Relaxed structures: Pnma ZrPtGe(001) on P63/mmc Zr(10-11)

3 cells of ZrPtGe(001) on 4 of Zr(10-11), with [100] along [1-210]; the film is strained by −1.9% and −3.0% in the plane and +2.3% along its normal. The learned potential PET-MAD placed the film on the substrate, for up to three pairs of terminations. DFT then relaxed up to 6 Å on each side of the interface, with the rest of the substrate held and the rest of the film rigid, and the same atoms of each slab alone.

The interface (18 Ge, 18 Pt and 58 Zr atoms), relaxed in r2SCAN+rVV10:
94
Lattice="-6.4726 0 0 0 -11.7091 0 0 0 35.84" pbc="T T F"
Zr -3.243 -10.428 6.769
Zr -0.006 -10.428 6.769
Zr -4.861 -4.574 6.769
Zr -1.624 -4.574 6.769
Zr -3.246 -7.198 7.157
Zr -0.01 -7.198 7.157
Zr -4.865 -1.343 7.157
Zr -1.628 -1.343 7.157
Zr -4.847 -9.186 9.04
Zr -1.61 -9.186 9.04
Zr -6.465 -3.331 9.04
Zr -3.228 -3.331 9.04
Zr -4.856 -6.021 9.531
Zr -1.62 -6.021 9.531
Zr -3.238 -0.166 9.531
Zr -0.002 -0.166 9.531
Zr -3.236 -7.857 11.563
Zr 0 -7.857 11.563
Zr -4.854 -2.002 11.563
Zr -1.618 -2.002 11.563
Zr -4.854 -10.561 11.973
Zr -1.618 -10.561 11.973
Zr -3.236 -4.706 11.973
Zr 0 -4.706 11.973
Zr -1.607 -6.485 13.942
Zr -3.113 -0.709 13.934
Zr -0.067 -0.76 13.973
Zr -4.922 -6.51 14.148
Zr -3.313 -9.168 14.354
Zr -0.108 -9.195 14.398
Zr -1.479 -3.448 14.442
Zr -4.777 -3.387 14.5
Zr -4.855 -11.273 16.096
Zr -3.049 -5.15 16.436
Zr -1.731 -10.865 16.548
Zr -1.788 -7.759 16.748
Zr -3.06 -1.996 16.776
Zr -6.232 -5.28 17.032
Zr -6.402 -1.886 16.975
Zr -5.015 -8.693 17.117
Pt -4.125 -3.703 18.535
Pt -3.894 -11.211 18.591
Pt -4.023 -6.759 18.564
Ge -6.432 -11.134 18.698
Ge -0.085 -7.282 18.974
Ge -0.096 -3.402 19.13
Zr -1.97 -9.277 19.485
Zr -1.934 -5.334 19.527
Zr -1.914 -1.283 19.554
Zr -5.219 -1.38 20.5
Zr -5.227 -9.226 20.568
Zr -5.282 -5.334 20.683
Ge -3.361 -7.287 21.026
Ge -3.377 -3.332 20.982
Ge -3.353 -11.148 21.103
Pt -0.78 -11.152 21.414
Pt -0.843 -7.258 21.451
Pt -0.874 -3.345 21.505
Pt -2.737 -9.206 22.545
Pt -2.779 -5.303 22.503
Pt -2.745 -1.398 22.537
Ge -0.205 -1.393 22.936
Ge -0.213 -9.205 22.956
Ge -0.251 -5.307 22.997
Zr -4.827 -11.164 23.425
Zr -4.825 -7.249 23.417
Zr -4.822 -3.35 23.407
Zr -1.612 -11.16 24.501
Zr -1.612 -7.257 24.501
Zr -1.612 -3.354 24.501
Ge -3.449 -9.204 24.988
Ge -3.449 -5.301 24.988
Ge -3.449 -1.398 24.988
Pt -5.958 -9.209 25.389
Pt -5.958 -5.306 25.389
Pt -5.958 -1.403 25.389
Pt -4.049 -11.158 26.486
Pt -4.049 -7.255 26.486
Pt -4.049 -3.352 26.486
Ge -0.099 -11.157 26.787
Ge -0.099 -7.254 26.787
Ge -0.099 -3.351 26.787
Zr -2.065 -9.206 27.468
Zr -2.065 -5.303 27.468
Zr -2.065 -1.4 27.468
Zr -5.217 -9.207 28.415
Zr -5.217 -5.304 28.415
Zr -5.217 -1.401 28.415
Ge -3.41 -11.159 29.107
Pt -0.872 -11.154 29.109
Ge -3.41 -7.255 29.107
Pt -0.872 -7.251 29.109
Ge -3.41 -3.353 29.107
Pt -0.872 -3.348 29.109

The strained slab of Pnma ZrPtGe(001) alone (18 Ge, 18 Pt and 18 Zr atoms), relaxed in r2SCAN+rVV10:
54
Lattice="-6.4726 0 0 0 -11.7091 0 0 0 24" pbc="T T F"
Pt -4.06 -11.16 6.871
Ge -0.146 -11.16 6.863
Pt -4.06 -7.257 6.871
Ge -0.146 -7.257 6.863
Pt -4.06 -3.354 6.871
Ge -0.146 -3.354 6.863
Zr -1.994 -9.208 7.543
Zr -1.994 -5.305 7.544
Zr -1.994 -1.402 7.543
Zr -5.29 -9.208 8.532
Zr -5.29 -5.305 8.532
Zr -5.29 -1.402 8.532
Ge -3.323 -11.16 9.182
Ge -3.323 -7.257 9.182
Ge -3.323 -3.354 9.182
Pt -0.787 -11.16 9.449
Pt -0.787 -7.257 9.449
Pt -0.787 -3.354 9.449
Pt -2.7 -9.208 10.552
Pt -2.7 -5.305 10.552
Pt -2.7 -1.402 10.552
Ge -0.187 -9.208 10.981
Ge -0.187 -5.305 10.981
Ge -0.187 -1.402 10.981
Zr -4.812 -11.159 11.462
Zr -4.812 -7.256 11.462
Zr -4.812 -3.353 11.462
Zr -1.582 -11.161 12.534
Zr -1.582 -7.258 12.534
Zr -1.582 -3.355 12.534
Ge -3.418 -9.205 13.02
Ge -3.418 -5.302 13.02
Ge -3.418 -1.399 13.02
Pt -5.928 -9.209 13.421
Pt -5.928 -5.306 13.421
Pt -5.928 -1.403 13.421
Pt -4.019 -11.159 14.518
Pt -4.019 -7.256 14.518
Pt -4.019 -3.353 14.518
Ge -0.069 -11.158 14.819
Ge -0.069 -7.255 14.819
Ge -0.069 -3.352 14.819
Zr -2.035 -9.207 15.5
Zr -2.035 -5.304 15.5
Zr -2.035 -1.401 15.5
Zr -5.186 -9.208 16.447
Zr -5.186 -5.305 16.447
Zr -5.186 -1.402 16.447
Ge -3.38 -11.159 17.139
Pt -0.841 -11.155 17.141
Ge -3.38 -7.256 17.139
Pt -0.841 -7.252 17.141
Ge -3.38 -3.353 17.139
Pt -0.841 -3.349 17.141

The interface (18 Ge, 18 Pt and 58 Zr atoms), relaxed in r2SCAN+rVV10:
94
Lattice="-6.4726 0 0 0 -11.7091 0 0 0 35.84" pbc="T T F"
Zr -3.243 -10.428 6.59
Zr -0.006 -10.428 6.59
Zr -4.861 -4.574 6.59
Zr -1.624 -4.574 6.59
Zr -3.246 -7.198 6.978
Zr -0.01 -7.198 6.978
Zr -4.865 -1.343 6.978
Zr -1.628 -1.343 6.978
Zr -4.847 -9.186 8.861
Zr -1.61 -9.186 8.861
Zr -6.465 -3.331 8.861
Zr -3.228 -3.331 8.861
Zr -4.856 -6.021 9.352
Zr -1.62 -6.021 9.352
Zr -3.238 -0.166 9.352
Zr -0.002 -0.166 9.352
Zr -3.236 -7.857 11.384
Zr 0 -7.857 11.384
Zr -4.854 -2.002 11.384
Zr -1.618 -2.002 11.384
Zr -4.854 -10.561 11.794
Zr -1.618 -10.561 11.794
Zr -3.236 -4.706 11.794
Zr 0 -4.706 11.794
Zr -4.693 -6.65 13.68
Zr -3.192 -0.591 13.813
Zr -1.81 -6.743 13.854
Zr -0.04 -0.66 14.022
Zr -4.897 -3.276 14.079
Zr -3.196 -9.319 14.25
Zr -1.816 -3.33 14.154
Zr -0.014 -9.279 14.565
Zr -6.425 -5.474 15.381
Zr -4.723 -11.077 16.364
Zr -3.308 -5.004 16.399
Zr -3.487 -2.017 16.526
Zr -4.59 -7.72 16.567
Zr -1.491 -11.378 16.918
Zr -1.453 -7.471 17.029
Zr -0.794 -3.147 17.033
Pt -6.213 -9.379 17.811
Pt -5.663 -5.405 17.979
Pt -5.598 -1.381 18.061
Pt -3.578 -11.17 18.88
Pt -3.596 -3.523 18.867
Pt -3.535 -7.178 18.967
Ge -6.177 -7.351 19.402
Ge -6.272 -11.211 19.468
Ge -6.136 -3.422 19.494
Zr -1.769 -1.506 19.688
Zr -1.757 -9.234 19.845
Zr -1.657 -5.343 19.752
Zr -4.875 -9.277 20.943
Zr -4.861 -5.394 20.997
Zr -4.874 -1.431 20.964
Ge -3.008 -11.235 21.425
Ge -3.015 -3.414 21.41
Ge -2.998 -7.299 21.474
Pt -0.488 -7.314 21.842
Pt -0.503 -3.407 21.844
Pt -0.516 -11.215 21.869
Pt -2.394 -9.272 22.899
Pt -2.373 -5.347 22.911
Pt -2.393 -1.471 22.913
Ge -6.338 -9.263 23.314
Ge -6.343 -5.36 23.327
Ge -6.343 -1.462 23.319
Zr -4.48 -11.216 23.796
Zr -4.48 -7.313 23.796
Zr -4.48 -3.41 23.796
Zr -1.214 -11.219 24.905
Zr -1.214 -7.316 24.905
Zr -1.214 -3.413 24.905
Ge -3.083 -9.265 25.327
Ge -3.083 -5.362 25.327
Ge -3.083 -1.459 25.327
Pt -5.641 -9.268 25.778
Pt -5.641 -5.365 25.778
Pt -5.641 -1.462 25.778
Pt -3.748 -11.218 26.72
Pt -3.748 -7.315 26.72
Pt -3.748 -3.412 26.72
Ge -6.32 -11.215 27.409
Ge -6.32 -7.312 27.409
Ge -6.32 -3.409 27.409
Zr -1.71 -9.263 27.767
Zr -1.71 -5.36 27.767
Zr -1.71 -1.457 27.767
Zr -4.75 -9.266 28.602
Zr -4.75 -5.363 28.602
Zr -4.75 -1.46 28.602
Ge -3.013 -11.215 29.267
Ge -3.013 -7.312 29.267
Ge -3.013 -3.409 29.267

The strained slab of Pnma ZrPtGe(001) alone (18 Ge, 18 Pt and 18 Zr atoms), relaxed in r2SCAN+rVV10:
54
Lattice="-6.4726 0 0 0 -11.7091 0 0 0 24" pbc="T T F"
Pt -5.324 -9.27 6.516
Pt -5.324 -5.367 6.517
Pt -5.325 -1.464 6.517
Ge -0.091 -11.222 7.062
Ge -0.091 -7.318 7.062
Ge -0.091 -3.416 7.062
Pt -3.618 -11.222 7.37
Pt -3.618 -7.319 7.37
Pt -3.618 -3.415 7.37
Zr -1.736 -9.27 8.011
Zr -1.737 -5.367 8.011
Zr -1.736 -1.464 8.011
Zr -4.879 -9.27 9.117
Zr -4.879 -5.367 9.117
Zr -4.879 -1.465 9.117
Ge -2.946 -11.222 9.724
Ge -2.946 -7.319 9.724
Ge -2.946 -3.416 9.724
Pt -0.37 -11.222 9.831
Pt -0.37 -7.319 9.83
Pt -0.37 -3.416 9.83
Pt -2.361 -9.27 11.111
Pt -2.361 -5.367 11.111
Pt -2.361 -1.464 11.111
Ge -6.349 -9.27 11.503
Ge -6.349 -5.367 11.503
Ge -6.349 -1.464 11.503
Zr -4.481 -11.221 11.995
Zr -4.481 -7.317 11.995
Zr -4.481 -3.414 11.995
Zr -1.215 -11.223 13.104
Zr -1.215 -7.32 13.104
Zr -1.215 -3.417 13.104
Ge -3.085 -9.269 13.526
Ge -3.085 -5.366 13.526
Ge -3.085 -1.463 13.526
Pt -5.642 -9.272 13.977
Pt -5.642 -5.369 13.977
Pt -5.642 -1.466 13.977
Pt -3.749 -11.222 14.919
Pt -3.749 -7.319 14.919
Pt -3.749 -3.416 14.919
Ge -6.322 -11.22 15.608
Ge -6.322 -7.317 15.608
Ge -6.322 -3.413 15.608
Zr -1.711 -9.268 15.966
Zr -1.711 -5.365 15.966
Zr -1.711 -1.462 15.966
Zr -4.752 -9.271 16.801
Zr -4.752 -5.368 16.801
Zr -4.752 -1.465 16.801
Ge -3.015 -11.22 17.466
Ge -3.015 -7.317 17.466
Ge -3.015 -3.413 17.466

The interface (18 Ge, 18 Pt and 58 Zr atoms), relaxed in r2SCAN+rVV10:
94
Lattice="-6.4726 0 0 0 -11.7091 0 0 0 35.84" pbc="T T F"
Zr -3.243 -10.428 6.633
Zr -0.006 -10.428 6.633
Zr -4.861 -4.574 6.633
Zr -1.624 -4.574 6.633
Zr -3.246 -7.198 7.021
Zr -0.01 -7.198 7.021
Zr -4.865 -1.343 7.021
Zr -1.628 -1.343 7.021
Zr -4.847 -9.186 8.904
Zr -1.61 -9.186 8.904
Zr -6.465 -3.331 8.904
Zr -3.228 -3.331 8.904
Zr -4.856 -6.021 9.395
Zr -1.62 -6.021 9.395
Zr -3.238 -0.166 9.395
Zr -0.002 -0.166 9.395
Zr -3.236 -7.857 11.427
Zr 0 -7.857 11.427
Zr -4.854 -2.002 11.427
Zr -1.618 -2.002 11.427
Zr -4.854 -10.561 11.837
Zr -1.618 -10.561 11.837
Zr -3.236 -4.706 11.837
Zr 0 -4.706 11.837
Zr -3.351 -0.718 13.573
Zr -4.699 -6.489 13.799
Zr -1.661 -6.661 13.953
Zr -0.371 -0.595 13.971
Zr -6.114 -9.162 14.279
Zr -1.579 -3.394 14.263
Zr -4.831 -3.207 14.329
Zr -2.596 -9.714 14.631
Zr -4.915 -11.375 15.95
Zr -6.34 -5.282 15.951
Zr -4.108 -8.147 16.384
Zr -3.007 -4.963 16.416
Zr -2.68 -1.208 16.377
Zr -0.208 -2.69 17.203
Zr -0.665 -7.506 17.262
Zr -0.579 -10.615 17.375
Ge -3.192 -10.613 17.992
Ge -3.09 -2.983 18.335
Ge -3.052 -6.841 18.454
Zr -5.049 -4.977 18.897
Zr -4.964 -0.927 18.959
Zr -5.044 -8.852 19.09
Zr -1.875 -0.961 19.811
Zr -1.909 -8.898 19.877
Zr -1.827 -4.885 19.852
Ge -6.457 -2.939 20.145
Ge -0.06 -6.888 20.224
Ge -0.034 -10.797 20.27
Pt -3.909 -10.811 20.829
Pt -3.9 -2.995 20.785
Pt -3.943 -6.871 20.855
Pt -5.893 -8.83 21.847
Pt -5.846 -4.909 21.811
Pt -5.873 -1.044 21.826
Ge -3.302 -1.056 22.249
Ge -3.324 -8.836 22.272
Ge -3.284 -4.922 22.255
Zr -1.435 -10.793 22.711
Zr -1.427 -6.883 22.693
Zr -1.395 -2.98 22.664
Zr -4.711 -10.797 23.797
Zr -4.713 -6.875 23.798
Zr -4.707 -2.983 23.794
Ge -0.11 -8.838 24.303
Ge -0.11 -4.935 24.303
Ge -0.11 -1.032 24.303
Pt -2.598 -8.835 24.671
Pt -2.598 -4.931 24.671
Pt -2.598 -1.029 24.671
Pt -0.566 -10.787 25.945
Pt -0.566 -6.884 25.945
Pt -0.566 -2.981 25.945
Ge -3.111 -10.788 26.063
Ge -3.111 -6.885 26.063
Ge -3.111 -2.982 26.063
Zr -5.047 -8.837 26.659
Zr -5.047 -4.934 26.659
Zr -5.047 -1.031 26.659
Zr -1.895 -8.836 27.793
Zr -1.895 -4.933 27.793
Zr -1.895 -1.03 27.793
Pt -3.803 -10.785 28.409
Pt -3.803 -6.881 28.409
Pt -3.803 -2.978 28.409
Ge -0.235 -10.787 28.688
Ge -0.235 -6.885 28.688
Ge -0.235 -2.981 28.688
Pt -5.502 -8.837 29.27
Pt -5.502 -4.934 29.27
Pt -5.502 -1.031 29.27

The strained slab of Pnma ZrPtGe(001) alone (18 Ge, 18 Pt and 18 Zr atoms), relaxed in r2SCAN+rVV10:
54
Lattice="-6.4726 0 0 0 -11.7091 0 0 0 24" pbc="T T F"
Ge -3.139 -10.812 6.583
Ge -3.139 -6.909 6.584
Ge -3.139 -3.006 6.584
Zr -4.913 -8.86 7.156
Zr -4.913 -4.957 7.157
Zr -4.913 -1.054 7.157
Zr -1.87 -8.86 8.072
Zr -1.871 -4.957 8.072
Zr -1.87 -1.054 8.072
Ge -6.443 -10.812 8.347
Ge -6.444 -6.909 8.345
Ge -6.445 -3.006 8.342
Pt -3.923 -10.812 9.081
Pt -3.923 -6.909 9.081
Pt -3.923 -3.006 9.082
Pt -5.833 -8.86 10.021
Pt -5.833 -4.957 10.02
Pt -5.833 -1.054 10.021
Ge -3.269 -8.86 10.47
Ge -3.27 -4.957 10.47
Ge -3.27 -1.055 10.47
Zr -1.369 -10.812 10.828
Zr -1.368 -6.909 10.828
Zr -1.367 -3.006 10.828
Zr -4.68 -10.812 12.005
Zr -4.68 -6.909 12.005
Zr -4.68 -3.006 12.005
Ge -0.079 -8.861 12.499
Ge -0.079 -4.958 12.499
Ge -0.079 -1.055 12.499
Pt -2.567 -8.857 12.867
Pt -2.567 -4.954 12.867
Pt -2.567 -1.051 12.867
Pt -0.535 -10.81 14.14
Pt -0.535 -6.907 14.14
Pt -0.535 -3.004 14.14
Ge -3.08 -10.811 14.258
Ge -3.08 -6.908 14.258
Ge -3.08 -3.005 14.258
Zr -5.016 -8.86 14.855
Zr -5.016 -4.957 14.855
Zr -5.016 -1.054 14.855
Zr -1.864 -8.859 15.989
Zr -1.864 -4.956 15.989
Zr -1.864 -1.053 15.989
Pt -3.772 -10.807 16.605
Pt -3.772 -6.904 16.605
Pt -3.772 -3.001 16.605
Ge -0.204 -10.81 16.883
Ge -0.204 -6.907 16.883
Ge -0.204 -3.004 16.883
Pt -5.471 -8.86 17.465
Pt -5.471 -4.957 17.465
Pt -5.471 -1.054 17.465
